Relaxed structures from a DFT study of these cases:
- an O vacancy near the interface of amorphous Al2O3 on amorphous InGaZnO4
- an O vacancy with added Cl near the interface of amorphous Al2O3 on amorphous InGaZnO4

They can include metastable forms and reference structures, such as a clean host or a free molecule. Learned potentials proposed many of the starting structures, and made any amorphous part.

A periodic cell (Al52ClGa20In20O157Zn20, charge +1), relaxed in r2SCAN:
270
Lattice="11 0 0 0 11 0 0 0 25.6374" pbc="T T T"
O 7.571 9.487 0.219
O 0.273 9.918 0.237
Ga 8.302 3.757 0.303
In 2.576 3.953 0.496
O 5.704 7.191 0.648
Zn 6.958 0.259 0.698
Zn 3.55 0.543 0.68
In 9.409 9.098 1.032
Ga 5.694 5.307 1.062
O 8.979 5.328 1.089
In 3.585 7.526 1.075
O 1.397 7.729 1.137
O 5.84 3.239 1.17
In 10.956 6.149 1.165
O 3.84 5.393 1.325
O 9.087 2.659 1.594
Zn 10.987 2.896 1.625
O 3.331 9.84 1.63
O 0.411 0.974 1.737
O 3.091 2.201 1.653
Zn 1.455 9.656 1.835
O 0.936 4.467 2.164
O 5.816 0.298 2.37
O 8.767 10.63 2.429
O 9.621 7.561 2.515
Ga 5.769 2.134 2.566
O 6.397 5.571 2.848
Zn 8.443 5.832 2.931
Ga 10.341 0.323 3.062
O 4.309 7.717 3.076
Ga 2.83 2.031 3.443
Zn 8.841 2.901 3.481
O 0.366 9.746 3.475
In 4.239 9.899 3.525
O 1.011 6.714 3.664
O 7.143 2.137 3.807
O 4.58 2.713 3.891
Zn 4.971 4.728 3.933
Ga 10.713 7.994 3.945
Ga 1.299 4.883 3.955
In 7.35 10.941 4.088
O 9.404 4.561 4.225
Zn 2.843 7.118 4.178
O 2.892 0.4 4.252
In 6.042 7.344 4.266
O 1.623 3.029 4.358
O 10.089 1.483 4.47
O 3.188 5.209 4.539
O 6.002 9.41 4.489
O 7.948 6.901 4.952
Zn 1.532 10.184 5.031
O 2.878 8.819 5.059
O 8.733 10.082 5.445
Ga 5.738 2.485 5.471
O 6.188 4.29 5.499
Zn 0.106 2.968 5.624
O 10.665 8.158 5.745
O 6.588 0.943 5.901
O 0.837 4.943 5.893
In 8.35 5.011 5.932
O 5.056 6.85 6.09
In 2.77 4.085 6.338
In 9.746 0.559 6.45
In 8.677 8.241 6.529
O 4.162 2.437 6.583
Zn 0.315 6.583 6.743
O 0.781 10.763 6.73
Zn 2.747 0.961 6.938
In 3.8 8.288 6.854
O 9.73 2.654 7.013
O 1.506 2.543 7.127
O 4.076 10.421 7.144
Zn 5.737 5.42 7.259
O 9.428 6.334 7.36
O 1.721 7.712 7.65
In 6.373 10.811 7.556
O 7.473 4.476 7.747
O 7.06 8.802 7.718
Ga 0.811 9.329 7.921
O 3.995 4.616 8.009
O 8.43 0.446 8.114
In 8.086 2.589 8.493
Ga 4.38 2.687 8.53
O 6.082 1.99 8.616
In 0.231 3.051 8.73
O 10.126 9.105 8.678
O 4.167 8.359 8.925
O 3.279 1.186 9.01
Zn 8.558 5.552 9.004
Ga 3.859 10.281 9.041
O 5.957 6.087 9.274
O 1.968 9.813 9.355
In 6.284 8.155 9.536
O 5.661 10.491 9.545
O 10.937 1.184 9.62
O 9.447 3.832 9.637
Zn 2.334 7.742 9.707
Ga 4.393 5.291 9.775
O 1.605 4.033 9.938
In 9.364 10.92 9.958
Zn 1.67 0.574 10.107
O 8.412 7.048 10.239
Ga 10.017 7.969 10.195
O 4.382 3.485 10.31
Zn 6.13 1.209 10.445
O 0.567 7.04 10.43
O 8.072 1.501 10.568
O 3.447 6.483 10.797
Ga 2.758 3.139 11.171
O 9.795 9.428 11.36
O 5.95 8.7 11.514
In 0.919 5.343 11.568
O 2.167 1.491 11.689
In 9.232 2.825 11.659
O 3.38 9.296 11.869
Zn 7.718 6.352 12.014
Ga 4.434 7.59 11.984
O 5.311 1.094 12.144
O 10.979 3.599 12.295
Zn 5.054 10.247 12.317
O 8.28 4.565 12.416
O 2.572 4.376 12.485
O 10.079 1.087 12.84
O 5.889 6.644 12.848
Ga 0.927 1.277 13.036
Ga 9.805 9.022 13.187
Cl 5.507 3.959 13.265
O 8.389 7.798 13.291
Ga 2.282 9.091 13.334
O 3.353 7.315 13.534
O 0.553 8.285 13.469
Ga 5.965 1.825 13.633
Zn 3.672 5.373 13.562
O 0.427 5.644 13.653
Ga 6.626 8.161 13.77
O 7.718 2.284 13.908
O 1.549 10.76 13.882
Al 0.149 3.972 14.092
Al 8.007 4.096 14.073
O 6.19 9.98 14.053
O 1.066 2.494 14.363
Al 0.598 6.99 14.697
O 9.543 9.958 14.729
In 9.318 1.07 14.857
O 9.546 3.746 14.886
O 7.493 5.514 15.06
O 3.109 9.221 15.107
O 5.297 1.377 15.308
Al 3.652 7.531 15.434
O 5.722 7.567 15.409
O 4.103 5.697 15.471
Al 1.949 10.451 15.62
Al 6.16 10.816 15.629
O 1.971 6.742 15.727
O 10.221 7.239 15.734
O 3.096 3.401 15.871
Al 5.834 5.716 15.851
Al 1.45 2.5 16.117
O 0.71 4.253 16.11
Al 8.651 6.488 16.114
O 7.767 0.308 16.205
Al 2.449 5.038 16.19
Al 9.851 8.977 16.221
O 2.301 0.98 16.328
Al 4.605 2.696 16.402
O 8.18 8.226 16.419
O 0.534 9.653 16.392
O 10.581 1.853 16.514
O 5.812 4.025 16.62
Al 9.864 3.553 16.718
O 5.53 9.733 16.847
Al 6.517 8.196 16.992
O 8.956 5.11 17.21
O 8.107 2.778 17.259
O 6.677 6.307 17.411
O 3.915 7.668 17.361
Al 7.291 4.298 17.605
Al 7.877 1.12 17.779
O 2.766 10.169 17.77
O 4.341 1.911 17.937
O 2.527 5.208 17.938
Al 4.209 9.302 17.919
O 1.571 2.563 18.089
Al 1.037 9.58 18.095
Al 2.668 1.037 18.175
Al 2.726 6.871 18.424
O 10.343 3.489 18.531
O 10.158 9.075 18.475
Al 10.892 1.757 18.646
O 1.365 7.944 18.609
O 6.494 0.496 18.683
O 9.32 0.777 18.738
Al 1.161 4.278 18.703
O 0.866 0.186 18.849
O 6.725 8.448 18.76
O 0.122 5.728 18.912
Al 9.459 5.021 19.232
Al 7.205 6.736 19.185
O 7.467 4.701 19.336
O 8.943 6.812 19.34
Al 10.689 7.418 19.28
Al 5.137 1.484 19.501
Al 9.481 10.27 19.642
O 4.567 9.325 19.689
Al 6.389 9.939 19.834
O 3.365 0.881 19.913
O 3.466 6.729 20.014
O 1.879 4.229 20.392
O 5.952 6.355 20.384
O 0.445 1.902 20.458
O 5.995 2.779 20.475
O 8.009 10.136 20.525
Al 0.969 0.186 20.73
Al 6.157 4.592 20.81
Al 4.863 7.742 20.797
O 5.587 0.329 20.917
O 2.068 9.755 20.861
O 9.77 4.697 20.959
O 0.103 7.47 21.01
Al 3.761 10.453 20.983
Al 2.953 5.455 21.114
O 10.45 10.334 21.074
Al 1.288 2.974 21.507
O 6.222 8.751 21.502
O 4.383 4.545 21.662
Al 6.611 1.641 21.837
Al 0.057 5.774 21.827
Al 1.665 8.168 21.785
O 3.616 8.265 22.03
O 1.822 6.281 22.187
Al 7.607 9.603 22.164
O 8.272 2.329 22.26
O 7.193 4.837 22.316
Al 8.876 4.178 22.406
O 0.99 0.464 22.543
O 2.686 2.438 22.522
O 0.431 3.969 22.651
O 3.87 10.929 22.785
Al 4.143 3.339 22.931
Al 10.607 10.229 22.875
O 7.013 0.097 23.036
O 9.076 9.07 23.012
O 5.61 2.368 23.144
O 9.79 5.927 23.107
Al 2.462 0.837 23.321
O 0.774 8.856 23.282
O 5.031 6.452 23.59
Al 6.582 5.762 23.707
Al 4.153 7.924 23.651
Al 9.287 7.451 23.774
Al 5.361 10.841 23.76
Al 8.697 1.706 23.882
O 9.998 0.526 24.197
O 9.313 3.533 24.216
O 7.585 7.166 24.197
Al 0.097 3.944 24.343
O 5.364 9.134 24.265
O 4.064 3.473 24.695
O 2.837 8.063 24.779
O 2.144 0.525 24.981
Al 5.715 2.641 25.032
Al 1.05 8.398 25.017
O 6.697 4.614 25.097
O 7.501 1.954 25.192
O 1.002 5.159 25.215
O 10.277 7.661 25.235
Al 6.564 8.226 25.201
O 5.203 0.81 25.255
O 0.596 2.582 25.343
Al 0.438 0.749 25.501

A periodic cell (Al52ClGa20In20O157Zn20, charge +1), relaxed in r2SCAN:
270
Lattice="11 0 0 0 11 0 0 0 25.6374" pbc="T T T"
O 7.587 9.491 0.219
O 0.291 9.925 0.246
Ga 8.313 3.761 0.314
In 2.587 3.954 0.496
Zn 6.985 0.266 0.71
Zn 3.577 0.538 0.689
O 5.715 7.192 0.659
In 9.42 9.099 1.046
Ga 5.705 5.306 1.07
O 8.982 5.336 1.095
In 3.59 7.518 1.086
O 1.403 7.728 1.148
O 5.866 3.241 1.171
In 10.958 6.155 1.177
O 3.851 5.387 1.331
O 3.104 2.204 1.646
O 9.095 2.669 1.611
Zn 10.996 2.905 1.642
O 3.336 9.829 1.622
O 0.42 0.981 1.748
Zn 1.46 9.648 1.854
O 0.934 4.483 2.177
O 5.813 0.294 2.36
O 8.764 10.635 2.432
O 9.616 7.563 2.538
Ga 5.763 2.129 2.562
O 6.393 5.571 2.864
Zn 8.44 5.827 2.941
Ga 10.338 0.328 3.065
O 4.287 7.708 3.094
Ga 2.825 2.034 3.436
Zn 8.822 2.902 3.498
O 0.356 9.743 3.486
In 4.246 9.893 3.516
O 1 6.723 3.709
O 7.129 2.118 3.815
O 4.573 2.71 3.881
Zn 4.95 4.722 3.943
Ga 1.302 4.882 3.971
Ga 10.693 7.998 3.983
In 7.348 10.937 4.11
O 2.895 0.391 4.216
Zn 2.832 7.127 4.228
O 1.604 3.015 4.345
O 9.34 4.567 4.257
In 6.027 7.338 4.277
O 10.066 1.48 4.474
O 6 9.405 4.485
O 3.169 5.204 4.558
O 7.918 6.92 5.001
Zn 1.55 10.203 5.015
O 2.896 8.836 5.101
Ga 5.718 2.454 5.471
O 6.145 4.269 5.511
O 8.729 10.06 5.455
Zn 0.087 2.951 5.625
O 10.632 8.143 5.791
O 6.606 0.937 5.939
O 0.809 4.907 5.898
In 8.251 5.011 5.951
O 5.038 6.832 6.096
In 2.759 4.058 6.364
In 9.717 0.551 6.457
O 4.138 2.354 6.556
In 8.632 8.253 6.589
Zn 0.242 6.526 6.737
O 0.762 10.756 6.702
In 3.818 8.264 6.89
Zn 2.727 0.945 6.972
O 9.703 2.627 7.021
O 1.47 2.509 7.121
O 4.131 10.395 7.208
Zn 5.606 5.367 7.312
O 9.355 6.319 7.398
O 1.699 7.673 7.596
In 6.316 10.839 7.634
O 7.4 4.416 7.772
O 7.009 8.847 7.798
Ga 0.744 9.278 7.834
O 3.954 4.514 8.025
O 8.395 0.423 8.136
In 8.056 2.555 8.49
Ga 4.354 2.711 8.519
O 6.031 1.881 8.63
O 10.056 9.06 8.607
In 0.205 3.04 8.726
O 3.266 1.168 9.029
Zn 8.469 5.518 9.02
O 4.144 8.335 8.996
Ga 3.79 10.239 9.071
O 5.886 6.096 9.188
O 1.896 9.79 9.269
O 10.879 1.17 9.612
O 9.411 3.823 9.625
Zn 2.205 7.634 9.572
In 6.252 8.111 9.593
O 5.563 10.393 9.821
O 1.634 3.897 9.941
In 9.314 10.915 9.975
Zn 1.603 0.545 10.06
Ga 9.909 7.906 10.11
O 8.243 7.064 10.236
Ga 4.65 5.283 10.275
O 0.419 6.937 10.33
O 4.489 3.403 10.365
Zn 6.068 1.377 10.527
O 8.028 1.512 10.586
O 3.164 6.406 10.715
Ga 2.812 3.039 11.157
O 9.711 9.361 11.296
In 1.076 5.327 11.51
In 9.243 2.829 11.645
O 2.198 1.389 11.664
O 3.191 9.228 11.738
Zn 4.796 10.293 11.847
O 5.429 6.003 11.911
Ga 4.192 7.524 11.91
Zn 7.484 6.255 12.023
O 5.801 8.602 12.033
O 5.272 1.046 12.208
O 10.986 3.626 12.245
O 8.168 4.499 12.414
O 2.679 4.285 12.469
O 10.121 1.071 12.778
Ga 0.952 1.274 13.014
Ga 9.76 8.923 13.097
O 8.22 7.788 13.219
Ga 2.223 9.127 13.313
Zn 3.915 5.29 13.428
O 0.531 8.263 13.399
O 3.334 7.257 13.51
Cl 5.53 3.659 13.636
O 0.53 5.624 13.596
Ga 6.153 1.315 13.753
Ga 6.641 8.591 13.775
O 7.803 2.133 13.926
O 1.533 10.767 13.913
Al 0.134 3.979 14.031
Al 7.923 3.988 14.072
O 1.052 2.503 14.337
O 6.475 10.381 14.25
Al 0.636 6.967 14.635
O 9.514 9.915 14.597
In 9.419 1.031 14.844
O 9.531 3.785 14.847
O 7.461 5.497 15.009
O 3.099 9.21 15.047
O 5.755 7.648 15.221
O 4.141 5.721 15.414
Al 3.653 7.524 15.363
O 5.445 1.391 15.517
O 10.207 7.24 15.599
O 1.979 6.759 15.712
Al 1.976 10.446 15.657
Al 5.847 5.713 15.841
O 3.109 3.413 15.864
Al 8.651 6.478 16.016
Al 6.337 10.931 15.958
Al 1.46 2.522 16.092
O 0.712 4.27 16.091
Al 2.467 5.05 16.139
Al 9.835 8.981 16.085
O 2.303 1.003 16.318
O 8.018 0.237 16.384
Al 4.635 2.739 16.416
O 8.197 8.225 16.365
O 0.485 9.678 16.377
O 10.6 1.876 16.493
Al 9.893 3.586 16.681
O 5.807 4.081 16.707
O 5.544 9.699 16.866
Al 6.54 8.192 16.966
O 8.136 2.805 17.249
O 8.957 5.146 17.168
O 3.947 7.661 17.308
O 6.663 6.376 17.362
Al 7.322 4.312 17.606
O 2.752 10.156 17.684
Al 7.993 1.183 17.87
O 2.547 5.222 17.896
Al 4.193 9.288 17.903
O 4.325 1.959 17.956
O 1.582 2.59 18.086
Al 1.002 9.596 18.09
Al 2.673 1.06 18.164
Al 2.744 6.88 18.384
O 10.362 3.525 18.513
O 6.517 0.534 18.623
O 1.392 7.963 18.58
O 10.203 9.109 18.568
Al 10.945 1.806 18.689
Al 1.188 4.311 18.68
O 6.78 8.474 18.742
O 0.915 0.214 18.85
O 9.386 0.861 18.866
O 0.149 5.758 18.903
Al 9.492 5.05 19.231
Al 7.236 6.765 19.171
O 7.495 4.742 19.319
O 8.972 6.83 19.342
Al 10.716 7.447 19.293
Al 5.15 1.511 19.485
O 4.581 9.332 19.663
Al 9.516 10.306 19.691
Al 6.414 9.948 19.812
O 3.38 0.873 19.899
O 3.484 6.748 19.982
O 1.902 4.257 20.378
O 5.973 6.376 20.362
O 0.497 1.924 20.477
O 6.029 2.796 20.462
O 8.021 10.175 20.527
Al 1.01 0.203 20.745
Al 6.177 4.614 20.8
Al 4.88 7.755 20.78
O 5.613 0.345 20.878
O 2.095 9.76 20.867
O 9.8 4.708 20.957
O 0.134 7.48 21.02
Al 3.788 10.463 20.975
Al 2.979 5.481 21.095
O 10.483 10.367 21.112
Al 1.332 3.009 21.511
O 6.239 8.77 21.477
O 4.408 4.567 21.646
Al 6.631 1.654 21.834
Al 0.086 5.787 21.835
Al 1.688 8.181 21.795
O 3.644 8.264 22.028
O 1.856 6.294 22.187
Al 7.621 9.618 22.16
O 8.295 2.342 22.263
O 7.215 4.856 22.306
Al 8.898 4.196 22.404
O 2.724 2.459 22.52
O 1.032 0.474 22.559
O 0.467 3.992 22.659
O 3.904 10.945 22.775
Al 4.174 3.371 22.931
Al 10.638 10.248 22.899
O 7.013 0.105 23.023
O 9.089 9.085 23.013
O 5.639 2.398 23.137
O 9.808 5.943 23.105
Al 2.503 0.859 23.329
O 0.793 8.863 23.294
O 5.048 6.444 23.597
Al 6.603 5.765 23.71
Al 4.167 7.914 23.654
Al 9.301 7.465 23.777
Al 5.38 10.836 23.768
Al 8.731 1.73 23.886
O 10.025 0.543 24.204
O 9.337 3.548 24.217
O 7.6 7.172 24.201
Al 0.119 3.955 24.35
O 5.378 9.129 24.265
O 4.085 3.486 24.696
O 2.85 8.053 24.784
O 2.173 0.539 24.986
Al 5.737 2.65 25.028
Al 1.065 8.4 25.028
O 6.715 4.616 25.096
O 5.223 0.819 25.25
O 7.526 1.961 25.192
O 1.015 5.172 25.226
O 10.286 7.67 25.243
Al 6.577 8.226 25.21
O 0.616 2.594 25.355
Al 0.467 0.758 25.513

A periodic cell (Al52ClGa20In20O157Zn20, charge +1), relaxed in r2SCAN:
270
Lattice="11 0 0 0 11 0 0 0 25.6374" pbc="T T T"
O 7.585 9.491 0.22
O 0.289 9.925 0.245
Ga 8.303 3.759 0.314
In 2.58 3.951 0.495
O 5.702 7.191 0.647
Zn 6.992 0.271 0.706
Zn 3.582 0.532 0.691
In 9.418 9.095 1.049
Ga 5.699 5.306 1.062
O 8.972 5.334 1.094
In 3.579 7.511 1.089
O 5.868 3.244 1.167
In 10.95 6.154 1.188
O 1.394 7.725 1.153
O 3.847 5.381 1.333
O 3.11 2.204 1.639
O 9.089 2.662 1.604
Zn 10.987 2.904 1.644
O 3.332 9.823 1.616
O 0.422 0.982 1.748
Zn 1.458 9.646 1.856
O 0.924 4.48 2.181
O 5.809 0.289 2.349
O 8.759 10.638 2.42
Ga 5.748 2.123 2.549
O 9.614 7.561 2.543
O 6.385 5.571 2.852
Zn 8.432 5.827 2.939
Ga 10.336 0.321 3.056
O 4.273 7.701 3.089
Ga 2.817 2.026 3.426
Zn 8.812 2.892 3.489
O 0.349 9.738 3.487
In 4.238 9.881 3.512
O 0.994 6.718 3.719
O 7.116 2.114 3.805
O 4.563 2.7 3.872
Zn 4.931 4.716 3.918
Ga 1.284 4.874 3.976
Ga 10.69 7.995 3.994
In 7.344 10.929 4.096
O 2.888 0.379 4.194
O 9.343 4.556 4.24
Zn 2.833 7.112 4.245
O 1.593 3 4.338
In 6.023 7.334 4.257
O 10.052 1.467 4.464
O 3.152 5.184 4.546
O 5.997 9.4 4.472
O 7.913 6.905 4.985
Zn 1.551 10.204 5.012
O 2.89 8.832 5.103
Ga 5.727 2.438 5.449
O 8.724 10.027 5.431
O 6.136 4.262 5.477
Zn 0.088 2.918 5.62
O 10.632 8.128 5.805
O 6.625 0.925 5.932
O 0.797 4.88 5.902
In 8.254 4.997 5.931
O 5.003 6.828 6.047
In 2.751 4.02 6.345
In 9.717 0.513 6.432
O 4.152 2.316 6.541
In 8.621 8.228 6.585
Zn 0.246 6.505 6.749
O 0.754 10.733 6.699
In 3.8 8.245 6.896
Zn 2.735 0.92 6.998
O 9.725 2.578 7.019
O 1.477 2.468 7.111
Zn 5.588 5.341 7.231
O 4.128 10.385 7.223
O 9.344 6.298 7.386
O 1.704 7.646 7.613
In 6.317 10.802 7.614
O 7.402 4.354 7.723
O 7.001 8.816 7.797
Ga 0.747 9.242 7.815
O 3.957 4.485 7.979
O 8.403 0.386 8.116
In 8.058 2.514 8.459
Ga 4.393 2.693 8.484
O 6.046 1.817 8.619
O 10.067 9.047 8.611
In 0.209 3.016 8.716
Zn 8.412 5.501 8.987
O 4.141 8.318 8.988
O 3.281 1.169 9.069
O 5.904 6.067 9.059
Ga 3.806 10.229 9.094
O 1.899 9.791 9.245
O 9.392 3.804 9.582
Zn 2.253 7.696 9.645
In 6.229 8.055 9.598
O 10.871 1.184 9.683
O 5.578 10.342 9.842
O 1.671 3.877 9.886
In 9.319 10.88 9.941
Zn 1.588 0.499 10.091
Ga 9.935 7.891 10.113
Ga 4.707 5.278 10.236
O 8.269 7.056 10.213
O 4.544 3.393 10.307
O 0.468 6.966 10.359
Zn 6.085 1.301 10.52
O 8.041 1.473 10.592
O 3.196 6.368 10.732
Ga 2.855 2.97 11.039
O 9.728 9.357 11.298
In 1.232 5.359 11.472
In 9.262 2.842 11.576
O 2.2 1.374 11.675
O 5.599 6.106 11.704
O 3.161 9.187 11.698
Zn 4.737 10.268 11.885
Zn 7.557 6.277 12.011
Ga 4.224 7.38 12.047
O 10.982 3.739 12.126
O 5.275 1.024 12.213
O 5.731 8.621 12.179
O 2.777 4.216 12.358
O 8.245 4.516 12.425
O 10.161 1.197 12.849
Ga 1.001 1.29 13.067
Ga 9.771 8.906 13.096
O 8.226 7.8 13.235
Ga 2.258 9.097 13.318
Cl 5.596 3.735 13.424
O 0.528 8.25 13.403
O 3.221 7.317 13.556
Ga 6.161 1.358 13.745
O 0.775 5.559 13.674
Ga 6.652 8.627 13.81
Al 0.087 3.986 13.866
O 1.544 10.765 13.931
O 7.804 2.185 13.995
Zn 3.521 4.443 13.997
Al 7.974 4.022 14.08
O 1.114 2.634 14.325
O 6.517 10.43 14.279
Al 0.685 6.967 14.636
O 9.522 9.922 14.586
In 9.389 1.02 14.858
O 9.599 3.898 14.85
O 7.459 5.506 15.012
O 3.126 9.248 15.093
O 5.757 7.652 15.245
O 4.102 5.735 15.435
Al 3.631 7.536 15.361
O 5.426 1.438 15.505
O 10.214 7.232 15.551
Al 1.99 10.463 15.681
O 3.123 3.486 15.796
Al 5.832 5.759 15.819
O 1.952 6.816 15.823
Al 8.665 6.482 16.001
Al 6.333 10.976 15.972
Al 1.393 2.54 16.122
Al 9.851 8.973 16.059
O 2.302 1.052 16.308
Al 2.41 5.128 16.268
O 8.016 0.263 16.406
O 10.591 1.914 16.432
Al 4.644 2.758 16.442
O 0.749 4.285 16.39
O 8.213 8.223 16.368
O 0.482 9.694 16.391
Al 9.901 3.618 16.707
O 5.802 4.103 16.665
O 5.554 9.725 16.87
Al 6.547 8.206 16.972
O 8.129 2.838 17.239
O 8.96 5.17 17.176
O 3.963 7.68 17.332
O 6.658 6.379 17.368
Al 7.312 4.356 17.588
O 2.746 10.19 17.683
Al 7.992 1.221 17.883
Al 4.193 9.316 17.896
O 4.303 2.001 17.97
O 2.616 5.239 17.992
O 1.573 2.573 18.126
Al 0.991 9.605 18.108
Al 2.659 1.069 18.182
Al 2.769 6.92 18.427
O 6.505 0.57 18.617
O 10.328 3.513 18.554
Al 1.155 4.332 18.623
O 1.4 7.981 18.609
O 10.205 9.113 18.591
O 6.788 8.491 18.743
Al 10.944 1.824 18.777
O 0.904 0.219 18.878
O 9.386 0.876 18.874
O 0.124 5.774 18.874
Al 9.478 5.06 19.25
Al 7.231 6.779 19.178
O 7.484 4.751 19.315
Al 10.711 7.453 19.307
O 8.962 6.84 19.375
Al 5.142 1.526 19.497
O 4.581 9.346 19.661
Al 9.513 10.315 19.7
Al 6.409 9.96 19.816
O 3.386 0.875 19.901
O 3.483 6.782 20.027
O 1.858 4.285 20.371
O 5.969 6.388 20.367
O 0.488 1.918 20.529
O 6.027 2.807 20.465
O 8.015 10.196 20.529
Al 1.003 0.195 20.777
Al 6.171 4.624 20.798
Al 4.882 7.767 20.803
O 5.616 0.355 20.881
O 2.091 9.763 20.872
O 9.802 4.713 20.97
O 0.143 7.471 21.029
Al 3.786 10.46 20.985
Al 2.965 5.483 21.094
O 10.47 10.369 21.129
Al 1.331 3.037 21.516
O 6.243 8.782 21.479
O 4.396 4.565 21.634
Al 6.631 1.663 21.836
Al 1.692 8.181 21.805
Al 0.093 5.787 21.852
O 3.649 8.308 22.043
O 1.867 6.302 22.208
Al 7.623 9.63 22.162
O 8.293 2.349 22.263
O 7.209 4.863 22.304
Al 8.891 4.205 22.41
O 2.716 2.464 22.517
O 1.033 0.453 22.585
O 0.475 4.009 22.674
O 3.906 10.963 22.778
Al 4.168 3.376 22.928
Al 10.631 10.242 22.917
O 7.014 0.114 23.029
O 9.083 9.086 23.02
O 5.635 2.407 23.135
O 9.803 5.945 23.114
Al 2.502 0.868 23.338
O 0.784 8.853 23.301
O 5.042 6.454 23.571
Al 6.594 5.773 23.706
Al 4.162 7.924 23.663
Al 9.294 7.466 23.783
Al 5.38 10.843 23.77
Al 8.728 1.733 23.885
O 10.018 0.544 24.212
O 9.333 3.551 24.218
O 7.592 7.175 24.202
O 5.375 9.137 24.27
Al 0.112 3.963 24.36
O 4.079 3.492 24.692
O 2.844 8.05 24.79
O 2.175 0.548 24.995
Al 5.733 2.656 25.024
Al 1.058 8.394 25.034
O 6.705 4.619 25.088
O 5.223 0.827 25.249
O 7.521 1.966 25.188
O 1.008 5.178 25.236
O 10.278 7.669 25.25
Al 6.573 8.232 25.212
O 0.613 2.597 25.357
Al 0.467 0.76 25.515
